Relaxed structures from a DFT study of a Si dangling bond (backed by two O and one Si) near the interface of SiO2 on Si(001) (model 2)

They can include metastable forms and reference structures, such as a clean host or a free molecule. Learned potentials proposed many of the starting structures, and made any amorphous part.

A reaction's end (H8NO84Si167, net moment 1 μB), relaxed in r2SCAN:
260
Lattice="12.1738 0 0 0 12.1738 0 0.0833 -0.0539 29.9199" pbc="T T T"
H 12.117 8.176 0.049
Si 9.07 6.948 0.21
Si 7.034 10.749 0.544
Si 4.109 5.245 0.666
O 7.852 7.932 0.657
Si 0.936 0.411 0.821
O 8.603 5.568 0.913
H 3.528 1.232 1.092
Si 10.069 3.011 1.09
O 3.857 6.796 1.053
Si 11.165 7.754 1.093
O 2.045 11.422 1.137
Si 4.913 1.758 1.212
Si 0.03 4.099 1.221
Si 10.912 11.644 1.257
Si 7.318 8.838 1.941
O 2.986 9.099 1.877
Si 6.145 0.054 2.213
Si 8.736 4.59 2.227
Si 1.137 2.335 2.299
Si 4.738 3.755 2.367
Si 3.539 7.649 2.412
Si 9.921 1.152 2.478
Si 12.058 6.069 2.466
Si 10.993 9.655 2.463
Si 2.513 10.562 2.451
Si 6.741 4.271 3.53
Si 5.587 7.998 3.503
Si 7.93 0.66 3.634
Si 9.032 9.186 3.62
Si 4.35 11.495 3.615
Si 2.961 3.002 3.683
Si 1.798 6.676 3.707
Si 10.272 5.458 3.818
Si 0.637 10.221 3.828
Si 11.647 1.811 3.875
Si 6.128 6.123 4.892
Si 3.679 1.161 4.979
Si 7.307 2.477 4.988
Si 9.64 7.347 5.045
Si 4.938 9.711 5.014
Si 8.491 10.992 5.016
Si 2.393 4.836 5.053
Si 0.048 12.104 5.132
Si 10.969 3.655 5.158
Si 1.221 8.429 5.171
Si 4.292 5.476 6.31
Si 1.894 0.56 6.422
Si 5.488 1.827 6.353
Si 9.111 3.029 6.427
Si 7.856 6.698 6.403
Si 11.501 7.883 6.437
Si 3.104 9.091 6.405
Si 6.704 10.357 6.404
Si 10.334 11.536 6.405
Si 0.616 4.266 6.487
Si 6.096 0.007 7.742
Si 4.881 3.656 7.721
Si 3.679 7.267 7.748
Si 9.737 1.19 7.766
Si 1.25 2.394 7.774
Si 8.5 4.868 7.767
Si 12.143 6.085 7.82
Si 7.278 8.527 7.767
Si 10.937 9.724 7.782
Si 2.483 10.916 7.778
Si 7.92 0.576 9.117
Si 11.583 1.773 9.123
Si 3.069 3.033 9.121
Si 6.687 4.244 9.131
Si 1.834 6.709 9.125
Si 5.464 7.912 9.135
Si 9.107 9.114 9.125
Si 0.62 10.327 9.116
Si 4.293 11.566 9.126
Si 10.319 5.455 9.158
Si 3.669 1.197 10.497
Si 7.286 2.382 10.47
Si 10.943 3.595 10.471
Si 2.444 4.868 10.463
Si 6.097 6.095 10.48
Si 9.725 7.312 10.492
Si 1.224 8.532 10.51
Si 4.871 9.75 10.495
Si 8.524 10.938 10.494
Si 12.193 12.126 10.515
Si 9.115 2.954 11.819
Si 0.601 4.245 11.796
Si 4.274 5.476 11.824
Si 1.86 0.553 11.877
Si 5.483 1.786 11.876
Si 7.91 6.725 11.855
Si 11.542 7.934 11.857
Si 3.043 9.178 11.866
Si 6.697 10.357 11.851
Si 10.36 11.497 11.871
Si 1.253 2.429 13.137
Si 8.499 4.819 13.094
Si 12.112 6.065 13.134
Si 3.687 7.328 13.148
Si 9.71 1.127 13.213
Si 4.905 3.657 13.188
Si 7.35 8.592 13.232
Si 10.976 9.711 13.325
Si 2.431 10.932 13.35
Si 6.036 12.115 13.273
Si 11.598 1.79 14.447
Si 1.797 6.726 14.381
Si 3.081 3.027 14.506
Si 6.739 4.276 14.536
Si 10.258 5.431 14.47
Si 5.519 7.931 14.52
Si 7.871 0.512 14.61
Si 9.146 9.133 14.714
Si 0.599 10.331 14.764
Si 4.269 11.485 14.758
Si 2.514 4.96 15.698
Si 7.399 2.448 15.848
Si 10.953 3.596 15.768
Si 6.342 6.191 15.844
Si 9.394 7.094 15.898
Si 12.151 0.131 16.005
Si 3.666 1.266 15.964
Si 1.158 8.337 15.975
Si 4.852 9.543 16.119
Si 8.512 10.966 16.156
O 7.847 6.668 16.501
Si 0.575 4.484 16.949
Si 4.205 6.003 17.023
Si 11.473 7.285 17.111
Si 10.105 0.273 17.245
Si 5.565 1.984 17.181
Si 9.349 2.602 17.175
Si 1.787 0.898 17.336
Si 3.207 8.195 17.272
O 12.11 5.859 17.622
Si 6.744 9.951 17.551
O 5.285 3.289 18.116
O 6.082 0.845 18.233
H 2.144 11.954 18.249
Si 1.419 2.981 18.489
O 11.295 8.107 18.511
O 9.164 3.397 18.638
Si 4.224 4.367 18.689
O 2.998 8.52 18.89
O 2.843 3.587 19.043
Si 6.036 11.625 19.007
Si 7.261 8.286 19.264
O 9.842 10.172 19.259
Si 10.482 11.662 19.401
O 6.258 7.03 19.47
O 8.811 7.858 19.529
Si 10.245 8.653 19.57
O 4.553 11.407 19.634
O 0.433 2.872 19.78
O 12.048 11.641 19.878
O 4.821 4.877 20.121
Si 8.911 3.241 20.225
O 7.081 11.706 20.287
O 7.871 2.022 20.466
Si 2.95 8.329 20.487
Si 5.357 6.292 20.635
O 9.652 0.118 20.657
O 2.32 0.019 20.81
Si 8.134 0.539 21.021
O 10.291 2.895 20.992
O 8.245 4.529 20.961
O 4.116 7.285 20.982
O 1.466 7.925 20.973
O 10.983 8.647 20.997
N 6.923 9.072 20.983
H 7.203 10.062 21.009
Si 3.657 11.29 20.971
Si 11.881 2.728 21.202
H 5.934 9.054 21.243
O 3.32 9.729 21.202
Si 0.74 12.082 21.186
Si 12.212 7.894 21.741
H 7.422 8.55 21.705
O 0.14 1.281 21.785
O 11.738 6.354 21.793
O 6.314 5.998 21.921
O 4.571 11.721 22.227
O 0.148 3.83 22.283
Si 7.355 4.788 22.303
O 0.676 10.942 22.305
H 7.938 0.415 22.469
O 6.613 3.413 22.75
Si 12.03 5.264 22.941
O 0.115 8.607 23.204
O 8.262 5.253 23.567
Si 12.23 10.188 23.577
O 4.971 1.583 23.745
O 1.166 5.78 23.708
Si 4.601 0.019 23.773
O 10.717 10.739 23.781
O 10.826 5.284 24.001
Si 6.123 2.644 24.098
O 3.143 11.92 24.415
Si 9.433 4.791 24.606
O 5.72 11.394 24.605
O 9.531 3.175 24.702
O 8.211 10.637 24.738
O 7.33 1.84 24.835
O 5.617 6.36 24.944
O 6.339 8.879 24.922
O 0.971 10.488 24.883
O 3.249 5.227 25.006
Si 9.732 11.094 25.02
O 5.503 3.755 25.076
O 9.667 0.536 25.215
Si 1.663 5.405 25.187
Si 6.737 10.393 25.344
Si 8.839 1.915 25.44
Si 4.753 5.106 25.5
Si 2.394 10.983 25.497
O 0.985 3.977 25.596
Si 6.061 7.606 25.874
O 3.331 9.718 25.869
O 9.211 5.461 26.063
O 1.287 6.625 26.186
O 10.302 10.172 26.214
O 2.931 2.486 26.549
O 7.399 7.254 26.704
O 0.467 1.558 26.806
Si 1.388 2.917 26.765
O 4.872 7.923 26.917
O 2.162 11.761 26.888
O 8.793 2.237 27.015
O 6.682 10.532 26.967
O 4.742 5.174 27.113
H 3.626 2.631 27.201
Si 8.289 6.029 27.272
Si 3.743 9.009 27.279
O 12.026 8.507 27.481
Si 1.1 7.435 27.583
Si 11.129 9.875 27.566
Si 0.907 0.236 27.671
O 7.309 4.82 27.746
O 12.006 11.215 27.824
O 2.435 8.305 27.912
O 5.437 2.922 28.071
O 1.137 3.701 28.137
O 5.533 0.301 28.243
Si 5.777 4.514 28.154
O 4.429 10.067 28.305
Si 5.851 10.873 28.359
O 9.279 0.151 28.485
Si 8.889 1.724 28.535
O 9.16 6.596 28.514
O 0.933 6.283 28.723
O 10.006 9.79 28.751
Si 5.874 1.68 29.038
O 1.271 0.744 29.165
O 7.467 1.843 29.285
Si 1.317 4.789 29.3
O 9.898 2.645 29.393
O 5.499 5.132 29.609
Si 9.395 11.096 29.584
O 2.894 4.718 29.73

A reaction's end (H8NO84Si167, net moment 1 μB), relaxed in r2SCAN:
260
Lattice="12.1738 0 0 0 12.1738 0 0.0833 -0.0539 29.9199" pbc="T T T"
H 12.132 8.185 0.057
Si 9.075 6.945 0.203
Si 7.026 10.739 0.549
Si 4.116 5.248 0.661
O 7.858 7.927 0.662
Si 0.929 0.405 0.829
O 8.616 5.568 0.921
O 3.884 6.802 1.049
H 3.525 1.229 1.125
Si 10.07 3.004 1.104
Si 11.171 7.753 1.086
O 2.048 11.422 1.134
Si 4.911 1.757 1.219
Si 0.032 4.091 1.223
Si 10.907 11.638 1.267
Si 7.323 8.834 1.941
O 2.999 9.101 1.875
Si 6.151 0.053 2.213
Si 8.743 4.591 2.232
Si 1.141 2.332 2.303
Si 4.745 3.759 2.364
Si 3.552 7.651 2.405
Si 2.521 10.564 2.445
Si 9.928 1.146 2.492
Si 12.064 6.067 2.458
Si 10.999 9.648 2.466
Si 6.747 4.271 3.529
Si 5.596 7.997 3.503
Si 7.934 0.659 3.636
Si 9.038 9.183 3.619
Si 4.36 11.495 3.611
Si 2.968 3.005 3.677
Si 1.808 6.676 3.694
Si 10.284 5.46 3.817
Si 0.647 10.223 3.82
Si 11.656 1.812 3.879
Si 6.14 6.124 4.891
Si 3.691 1.163 4.97
Si 7.319 2.478 4.987
Si 2.404 4.84 5.043
Si 9.65 7.349 5.042
Si 4.951 9.713 5.01
Si 8.501 10.99 5.013
Si 0.063 12.104 5.126
Si 10.983 3.658 5.155
Si 1.238 8.432 5.157
Si 5.499 1.829 6.346
Si 4.303 5.479 6.302
Si 1.911 0.562 6.411
Si 9.124 3.033 6.421
Si 7.867 6.702 6.399
Si 11.517 7.892 6.42
Si 3.118 9.092 6.396
Si 6.715 10.358 6.4
Si 10.347 11.537 6.395
Si 0.631 4.272 6.478
Si 6.11 0.011 7.733
Si 4.896 3.66 7.709
Si 3.698 7.272 7.738
Si 9.753 1.19 7.753
Si 1.268 2.399 7.76
Si 8.515 4.873 7.757
Si 12.163 6.098 7.802
Si 7.294 8.53 7.763
Si 10.955 9.729 7.772
Si 2.503 10.919 7.766
Si 7.935 0.586 9.104
Si 11.604 1.772 9.103
Si 3.084 3.037 9.107
Si 6.702 4.251 9.117
Si 10.34 5.473 9.133
Si 1.853 6.715 9.111
Si 5.481 7.917 9.128
Si 9.125 9.122 9.114
Si 0.642 10.332 9.103
Si 4.309 11.57 9.117
Si 10.976 3.61 10.425
Si 2.464 4.875 10.446
Si 3.685 1.204 10.485
Si 7.304 2.393 10.457
Si 6.119 6.1 10.47
Si 9.746 7.322 10.477
Si 1.25 8.537 10.494
Si 4.891 9.757 10.49
Si 8.543 10.947 10.481
Si 0.047 12.13 10.501
Si 9.15 2.998 11.765
Si 0.624 4.238 11.768
Si 4.296 5.477 11.808
Si 7.931 6.744 11.842
Si 11.569 7.939 11.834
Si 6.718 10.372 11.84
Si 1.885 0.557 11.873
Si 5.5 1.79 11.862
Si 3.066 9.18 11.863
Si 10.382 11.509 11.853
Si 9.761 1.188 13.143
Si 1.28 2.436 13.132
Si 8.527 4.841 13.071
Si 12.14 6.058 13.097
Si 3.712 7.327 13.134
Si 4.919 3.653 13.174
Si 7.368 8.607 13.223
Si 10.996 9.723 13.301
Si 6.062 12.13 13.262
Si 2.466 10.935 13.353
Si 1.82 6.696 14.345
Si 11.623 1.809 14.436
Si 10.29 5.452 14.448
Si 7.927 0.606 14.516
Si 3.109 3.013 14.509
Si 6.766 4.283 14.501
Si 5.539 7.945 14.515
Si 9.155 9.172 14.703
Si 0.613 10.338 14.745
Si 4.311 11.478 14.772
Si 2.552 4.954 15.695
Si 7.432 2.485 15.833
Si 10.989 3.624 15.755
Si 6.37 6.188 15.812
Si 9.411 7.118 15.886
Si 1.127 8.301 15.904
Si 12.186 0.148 15.993
Si 3.712 1.258 15.978
Si 8.652 11.135 15.996
Si 4.814 9.498 16.132
O 7.881 6.641 16.429
Si 0.611 4.484 16.962
Si 4.251 5.958 17.042
Si 11.494 7.284 17.119
Si 10.16 0.329 17.248
Si 5.635 1.938 17.196
Si 9.376 2.654 17.179
Si 3.128 8.121 17.231
Si 1.82 0.885 17.331
O 12.129 5.855 17.622
O 6.248 0.71 18.077
Si 6.153 9.582 18.124
O 5.327 3.19 18.198
H 2.137 11.922 18.234
Si 1.431 2.952 18.5
O 11.397 8.165 18.474
O 9.145 3.456 18.624
Si 4.268 4.305 18.726
O 2.756 8.357 18.815
O 2.861 3.549 19.023
H 5.006 9.111 18.971
Si 5.983 11.659 19.097
O 9.864 10.162 19.194
O 8.938 7.756 19.357
Si 10.472 11.647 19.399
Si 10.284 8.646 19.526
O 6.462 6.806 19.626
Si 7.362 8.176 19.6
O 4.479 11.856 19.683
O 0.441 2.827 19.781
O 12.031 11.651 19.893
Si 8.879 3.281 20.218
O 4.782 4.853 20.157
O 7.032 11.752 20.344
O 7.874 2.034 20.422
Si 2.939 8.329 20.424
O 9.628 0.118 20.627
Si 5.361 6.262 20.692
O 2.251 0.109 20.883
O 4.118 7.297 20.891
O 11.035 8.675 20.949
O 3.286 9.816 20.928
Si 8.123 0.558 21.023
O 10.277 2.958 20.961
O 8.188 4.535 20.987
Si 3.605 11.39 20.954
O 1.509 7.937 21.071
N 7.178 8.916 21.117
Si 11.854 2.739 21.197
Si 0.68 12.103 21.226
H 7.168 9.912 21.253
Si 12.217 7.914 21.749
O 12.209 1.289 21.816
O 11.724 6.376 21.797
H 7.038 8.397 21.971
O 6.18 5.89 22.058
O 0.154 3.85 22.253
Si 7.303 4.744 22.345
O 0.639 10.956 22.34
O 4.474 11.646 22.287
H 7.982 0.497 22.481
O 6.639 3.321 22.772
Si 12.01 5.272 22.928
O 0.068 8.611 23.225
O 8.217 5.215 23.603
Si 12.194 10.187 23.601
O 1.135 5.777 23.724
Si 4.551 -0.016 23.807
O 4.947 1.543 23.764
O 10.687 10.745 23.812
O 10.797 5.249 23.979
Si 6.104 2.595 24.12
O 3.101 11.924 24.48
Si 9.412 4.766 24.609
O 9.505 3.15 24.724
O 5.67 11.373 24.656
O 8.178 10.642 24.767
O 7.294 1.805 24.9
O 0.934 10.47 24.918
O 3.224 5.212 25.02
O 5.599 6.344 24.968
O 6.317 8.862 24.952
Si 9.7 11.084 25.046
O 5.473 3.733 25.065
Si 1.639 5.395 25.194
O 9.648 0.522 25.268
Si 6.707 10.377 25.362
Si 8.813 1.897 25.47
Si 4.733 5.085 25.498
Si 2.357 10.959 25.532
O 0.965 3.967 25.614
Si 6.043 7.589 25.894
O 3.298 9.692 25.898
O 9.217 5.448 26.07
O 1.269 6.615 26.2
O 10.268 10.152 26.238
O 2.913 2.438 26.544
O 7.385 7.236 26.722
O 0.449 1.545 26.817
Si 1.379 2.896 26.766
O 4.857 7.902 26.947
O 2.13 11.721 26.936
O 8.78 2.24 27.046
O 6.667 10.509 26.993
O 4.727 5.139 27.116
H 3.624 2.633 27.165
Si 8.286 6.013 27.269
Si 3.724 8.985 27.302
O 12.012 8.5 27.502
Si 1.082 7.422 27.594
Si 11.107 9.863 27.579
Si 0.876 0.224 27.688
O 7.309 4.803 27.749
O 2.421 8.28 27.944
O 11.966 11.213 27.854
O 5.443 2.901 28.072
O 1.16 3.677 28.148
Si 5.777 4.495 28.146
O 5.516 0.281 28.269
O 4.41 10.046 28.331
Si 5.831 10.852 28.37
O 9.274 0.143 28.505
O 9.159 6.582 28.516
Si 8.879 1.714 28.554
O 0.905 6.265 28.732
O 9.992 9.771 28.777
Si 5.868 1.664 29.045
O 1.24 0.749 29.178
O 7.459 1.818 29.315
Si 1.313 4.778 29.299
O 9.887 2.635 29.415
O 5.5 5.114 29.604
Si 9.386 11.085 29.595
O 2.885 4.728 29.751

A reaction's end (H8NO84Si167, net moment 1 μB), relaxed in r2SCAN:
260
Lattice="12.1738 0 0 0 12.1738 0 0.0833 -0.0539 29.9199" pbc="T T T"
H 12.116 8.176 0.049
Si 9.07 6.948 0.21
Si 7.034 10.748 0.544
Si 4.109 5.245 0.666
O 7.852 7.932 0.657
Si 0.936 0.411 0.821
O 8.603 5.568 0.913
H 3.528 1.232 1.092
Si 10.069 3.011 1.09
O 3.857 6.795 1.053
Si 11.165 7.754 1.093
O 2.045 11.421 1.137
Si 4.913 1.758 1.212
Si 0.03 4.099 1.221
Si 10.912 11.644 1.257
Si 7.318 8.838 1.942
O 2.986 9.099 1.877
Si 6.145 0.054 2.213
Si 8.736 4.59 2.227
Si 1.137 2.335 2.299
Si 4.738 3.755 2.367
Si 3.54 7.649 2.412
Si 9.921 1.151 2.478
Si 12.058 6.068 2.466
Si 10.993 9.655 2.463
Si 2.513 10.562 2.451
Si 6.741 4.271 3.53
Si 5.587 7.998 3.503
Si 7.93 0.66 3.634
Si 9.032 9.186 3.62
Si 4.351 11.495 3.615
Si 2.961 3.002 3.683
Si 1.799 6.676 3.707
Si 10.272 5.458 3.818
Si 0.637 10.221 3.828
Si 11.647 1.811 3.875
Si 6.128 6.123 4.893
Si 3.679 1.161 4.979
Si 7.307 2.476 4.988
Si 9.64 7.347 5.045
Si 4.938 9.711 5.014
Si 8.491 10.992 5.016
Si 2.393 4.835 5.053
Si 0.049 12.104 5.132
Si 10.969 3.654 5.158
Si 1.221 8.429 5.171
Si 4.292 5.476 6.31
Si 1.894 0.559 6.422
Si 5.488 1.827 6.353
Si 9.111 3.029 6.427
Si 7.856 6.698 6.403
Si 11.501 7.883 6.437
Si 3.104 9.091 6.405
Si 6.704 10.357 6.404
Si 10.334 11.536 6.405
Si 0.617 4.266 6.487
Si 6.096 0.007 7.742
Si 4.881 3.656 7.721
Si 3.679 7.267 7.748
Si 9.737 1.19 7.766
Si 1.25 2.394 7.774
Si 8.5 4.868 7.767
Si 12.143 6.084 7.82
Si 7.278 8.526 7.768
Si 10.937 9.724 7.782
Si 2.483 10.916 7.778
Si 7.92 0.576 9.117
Si 11.584 1.773 9.123
Si 3.069 3.033 9.121
Si 6.687 4.244 9.131
Si 1.834 6.709 9.125
Si 5.465 7.912 9.135
Si 9.107 9.114 9.125
Si 0.62 10.327 9.116
Si 4.293 11.566 9.126
Si 10.319 5.454 9.158
Si 3.669 1.197 10.497
Si 7.287 2.382 10.471
Si 10.943 3.595 10.471
Si 2.444 4.868 10.463
Si 6.097 6.095 10.479
Si 9.725 7.311 10.492
Si 1.224 8.532 10.51
Si 4.871 9.75 10.495
Si 8.525 10.938 10.494
Si 12.193 12.126 10.515
Si 9.115 2.954 11.819
Si 0.601 4.245 11.796
Si 4.274 5.476 11.824
Si 1.861 0.553 11.877
Si 5.484 1.786 11.876
Si 7.91 6.725 11.855
Si 11.542 7.934 11.857
Si 3.043 9.178 11.866
Si 6.697 10.357 11.851
Si 10.36 11.497 11.871
Si 1.254 2.429 13.137
Si 8.499 4.819 13.094
Si 12.113 6.065 13.134
Si 3.687 7.328 13.148
Si 9.71 1.127 13.213
Si 4.905 3.657 13.188
Si 7.35 8.592 13.232
Si 10.976 9.711 13.325
Si 2.431 10.932 13.35
Si 6.037 12.115 13.273
Si 11.598 1.79 14.447
Si 1.798 6.726 14.381
Si 3.081 3.027 14.506
Si 6.739 4.276 14.536
Si 10.258 5.431 14.47
Si 5.519 7.931 14.52
Si 7.871 0.512 14.61
Si 9.147 9.133 14.714
Si 0.599 10.331 14.764
Si 4.269 11.485 14.758
Si 2.514 4.96 15.698
Si 7.399 2.448 15.848
Si 10.953 3.596 15.768
Si 6.342 6.191 15.844
Si 9.394 7.094 15.898
Si 12.151 0.131 16.005
Si 3.666 1.266 15.964
Si 1.159 8.337 15.974
Si 4.852 9.543 16.119
Si 8.512 10.966 16.156
O 7.848 6.669 16.501
Si 0.575 4.484 16.949
Si 4.205 6.003 17.023
Si 11.474 7.285 17.11
Si 10.105 0.273 17.245
Si 5.565 1.985 17.181
Si 9.349 2.602 17.175
Si 1.788 0.898 17.336
Si 3.207 8.195 17.272
O 12.11 5.86 17.622
Si 6.744 9.951 17.551
O 5.285 3.289 18.116
O 6.081 0.845 18.233
H 2.144 11.955 18.249
Si 1.42 2.982 18.49
O 11.296 8.108 18.51
O 9.163 3.398 18.637
Si 4.225 4.367 18.689
O 2.998 8.519 18.89
O 2.843 3.587 19.043
Si 6.036 11.625 19.007
Si 7.263 8.286 19.263
O 9.842 10.172 19.26
Si 10.482 11.662 19.401
O 6.259 7.029 19.47
O 8.813 7.858 19.527
Si 10.246 8.653 19.569
O 4.553 11.406 19.634
O 0.433 2.872 19.781
O 12.048 11.642 19.878
O 4.821 4.878 20.121
Si 8.912 3.241 20.225
O 7.081 11.707 20.287
O 7.871 2.023 20.466
Si 2.95 8.329 20.487
Si 5.357 6.292 20.635
O 9.651 0.118 20.657
O 2.32 0.019 20.81
Si 8.134 0.539 21.021
O 10.291 2.895 20.991
O 8.245 4.529 20.961
O 4.117 7.286 20.982
O 1.466 7.924 20.973
O 10.985 8.647 20.996
N 6.926 9.072 20.983
H 7.205 10.063 21.006
Si 3.657 11.29 20.971
Si 11.881 2.728 21.203
H 5.938 9.054 21.244
O 3.318 9.729 21.202
Si 0.74 12.082 21.186
Si 12.213 7.894 21.741
H 7.427 8.552 21.704
O 0.14 1.281 21.786
O 11.737 6.354 21.794
O 6.315 5.998 21.922
O 4.571 11.72 22.227
O 0.147 3.829 22.284
Si 7.356 4.788 22.303
O 0.676 10.942 22.305
H 7.937 0.416 22.469
O 6.613 3.413 22.75
Si 12.03 5.264 22.941
O 0.116 8.607 23.204
O 8.262 5.253 23.567
Si 12.231 10.188 23.577
O 4.972 1.583 23.744
O 1.166 5.78 23.708
Si 4.601 0.019 23.773
O 10.718 10.738 23.781
O 10.826 5.285 24.002
Si 6.124 2.644 24.098
O 3.143 11.92 24.415
Si 9.433 4.791 24.606
O 5.72 11.394 24.605
O 9.532 3.175 24.702
O 8.212 10.637 24.738
O 7.33 1.84 24.834
O 5.618 6.36 24.944
O 6.339 8.878 24.922
O 0.971 10.488 24.883
O 3.249 5.227 25.005
Si 9.732 11.094 25.02
O 5.503 3.754 25.076
O 9.668 0.536 25.215
Si 1.663 5.404 25.187
Si 6.737 10.392 25.344
Si 8.839 1.915 25.439
Si 4.753 5.105 25.5
Si 2.394 10.982 25.497
O 0.986 3.977 25.596
Si 6.062 7.606 25.874
O 3.332 9.718 25.869
O 9.211 5.46 26.063
O 1.287 6.625 26.186
O 10.302 10.172 26.214
O 2.932 2.485 26.549
O 7.399 7.254 26.704
O 0.468 1.558 26.806
Si 1.388 2.917 26.765
O 4.872 7.922 26.917
O 2.163 11.76 26.888
O 8.793 2.236 27.015
O 6.682 10.532 26.967
O 4.742 5.173 27.113
H 3.627 2.634 27.199
Si 8.289 6.028 27.273
Si 3.743 9.008 27.279
O 12.026 8.507 27.481
Si 1.1 7.435 27.583
Si 11.13 9.875 27.566
Si 0.907 0.236 27.671
O 7.309 4.819 27.746
O 12.007 11.215 27.824
O 2.436 8.305 27.912
O 5.437 2.922 28.071
O 1.137 3.701 28.137
O 5.534 0.301 28.243
Si 5.777 4.514 28.154
O 4.429 10.067 28.305
Si 5.852 10.872 28.359
O 9.279 0.151 28.485
Si 8.889 1.724 28.534
O 9.16 6.595 28.515
O 0.933 6.283 28.723
O 10.007 9.79 28.751
Si 5.874 1.68 29.038
O 1.271 0.744 29.165
O 7.467 1.842 29.285
Si 1.317 4.789 29.3
O 9.898 2.645 29.393
O 5.499 5.132 29.609
Si 9.395 11.096 29.584
O 2.894 4.718 29.73
